Relaxed surfaces of Sr4Ba6V6O25 (P1)

Miller indices refer to the conventional cell with roughly a = 10.3 Å, b = 10.3 Å, c = 7.6 Å, alpha = 90.0°, beta = 90.0°, gamma = 120.0°. A slab's termination, or an adsorbate's site, needn't be the most stable one. Unless it was free, the lattice is the bulk crystal's, which may come from another functional.

A (001) slab (12 Ba, 50 O, 8 Sr and 12 V atoms), relaxed in r2SCAN with the first 37 atoms held:
82
Lattice="10.2733 0 0 -5.1064 8.9127 0 0 0 30.9083" pbc="T T F"
O 1.981 2.135 12.298
O 5.997 5.987 12.25
O 3.71 4.172 13.206
O 6.991 3.667 13.323
O 4.714 1.041 13.381
V 6.251 0.301 13.474
V 2.231 3.348 13.465
O 0.875 4.399 13.493
V 6.914 5.36 13.529
O 1.129 7.495 13.508
Ba -1.011 2.061 13.557
O -1.83 6.158 13.613
Sr 3.95 6.828 13.619
Sr -2.753 8.845 13.657
O 5.182 8.793 14.118
O 6.994 0.918 14.886
O 2.398 2.501 14.943
O 5.986 5.615 14.948
Ba 5.13 2.996 15.355
Ba 0.073 5.986 15.554
O -0.808 3.333 15.972
O 2.893 6.538 16.023
O -1.975 8.167 16.087
Ba 7.682 0.194 17.32
O 6.971 2.99 17.32
Ba 1.541 2.359 17.389
V -1.684 3.544 17.414
Ba 6.382 6.565 17.383
O 4.21 1.463 17.489
O 4.275 4.538 17.467
V 3.026 5.708 17.511
V -1.176 8.684 17.507
O 0.307 7.815 17.628
O 1.503 4.945 17.794
O -1.644 5.231 17.765
O -0.851 2.565 18.53
O 3.396 6.917 18.656
Ba 0.108 6.023 8.128
O -0.572 3.483 8.193
O 2.727 6.666 8.398
O -1.906 7.884 8.483
O 7.123 2.956 9.423
V -1.544 3.462 9.604
O 4.259 4.638 9.744
Ba 7.618 0.259 9.799
O 4.117 1.354 9.842
Ba 1.73 2.481 9.819
V 3.03 5.809 9.85
Ba 6.455 6.345 9.864
V -1.214 8.578 9.89
O -1.533 5.122 10.122
O 0.311 7.775 10.058
O 1.519 5.012 10.18
O -0.778 2.332 10.637
O 3.478 7.011 10.97
O -2.256 8.121 11.145
Sr 5.288 2.929 11.565
Sr -0.043 6.059 11.93
O 7.103 0.934 12.112
O -2.24 8.241 18.736
Sr 5.242 2.991 19.324
O 7.087 1.038 19.721
Sr -0.022 6.057 19.721
O 2.395 2.218 19.766
O 5.915 5.686 19.753
O 0.845 4.171 21.027
O -5.054 8.824 20.971
V 6.356 0.35 21.118
O 4.768 1.022 21.142
V 2.297 3.278 21.11
O 3.746 4.212 21.094
Sr 3.971 6.866 21.077
O 1.39 7.559 21.051
Sr -2.73 8.891 21.109
Ba -0.994 2.072 21.198
O 7.007 3.662 21.183
V 6.826 5.377 21.176
O -2.017 6.323 21.167
O 7.108 1.015 22.486
O 2.393 2.278 22.478
O 5.815 5.695 22.499
Ba 5.163 2.973 22.937

A (001) slab (12 Ba, 50 O, 8 Sr and 12 V atoms), relaxed in r2SCAN with the first 39 atoms held:
82
Lattice="10.2733 0 0 -5.1064 8.9127 0 0 0 31.3337" pbc="T T F"
O -0.808 3.333 12.271
O 2.893 6.538 12.322
O -1.975 8.167 12.386
Ba 7.682 0.194 13.619
O 6.971 2.99 13.619
Ba 1.541 2.359 13.688
V -1.684 3.544 13.713
Ba 6.382 6.565 13.682
O 4.21 1.463 13.788
O 4.275 4.538 13.766
V 3.026 5.708 13.81
V -1.176 8.684 13.806
O 0.307 7.815 13.927
O 1.503 4.945 14.093
O -1.644 5.231 14.064
O -0.851 2.565 14.829
O 3.396 6.917 14.955
O -2.205 8.239 15.082
Sr 5.279 2.956 15.554
Sr -0.025 6.09 15.78
O 7.135 0.905 16.088
O 6.007 6.008 16.203
O 1.99 2.157 16.25
O 3.719 4.193 17.158
O 4.723 1.062 17.334
O 7.001 3.689 17.275
V 6.26 0.323 17.427
V 2.24 3.37 17.417
O 0.884 4.42 17.446
Ba -1.001 2.082 17.509
V 6.923 5.381 17.482
O 1.138 7.516 17.46
O -1.821 6.179 17.565
Sr 3.959 6.85 17.572
Sr -2.744 8.867 17.61
O 5.191 8.814 18.07
O 7.004 0.939 18.839
O 2.407 2.522 18.896
O 5.995 5.636 18.901
Sr 5.34 2.706 8.058
O 7.168 0.994 8.471
O 1.766 1.924 8.72
O 5.957 6.46 8.748
O 3.722 3.962 9.329
O 6.934 3.834 9.393
O 4.719 0.886 9.6
V 6.331 0.279 9.774
V 2.228 3.174 9.764
V 6.826 5.519 9.835
Ba -1.009 2.116 9.899
O 1.445 7.518 9.866
O 0.912 4.206 9.958
O -1.977 6.305 10.117
Sr 3.956 6.932 10.146
Sr -2.888 8.813 10.144
O 5.08 8.902 10.923
O 6.959 1.011 11.206
O 2.53 2.376 11.275
O 5.876 5.567 11.29
Ba 5.129 2.992 11.623
Ba 0.096 6.006 11.642
Ba 5.162 2.98 19.317
Ba 0.106 6.061 19.421
O -0.572 3.518 20.023
O 2.76 6.567 19.951
O -1.931 8.014 20.08
Ba 7.927 0.248 21.062
O 7.194 2.914 21.09
O 4.199 4.574 21.245
Ba 1.725 2.656 21.336
Ba 6.472 6.383 21.31
O 3.998 1.431 21.422
V -1.532 3.466 21.435
V 3.123 5.845 21.457
V -1.142 8.664 21.452
O 0.457 7.97 21.575
O -1.608 5.096 22.081
O 1.639 5.199 22.145
O 3.919 7.069 22.34
O -0.74 2.304 22.394
O -1.955 7.998 22.803
Sr -0.098 6.373 23.275
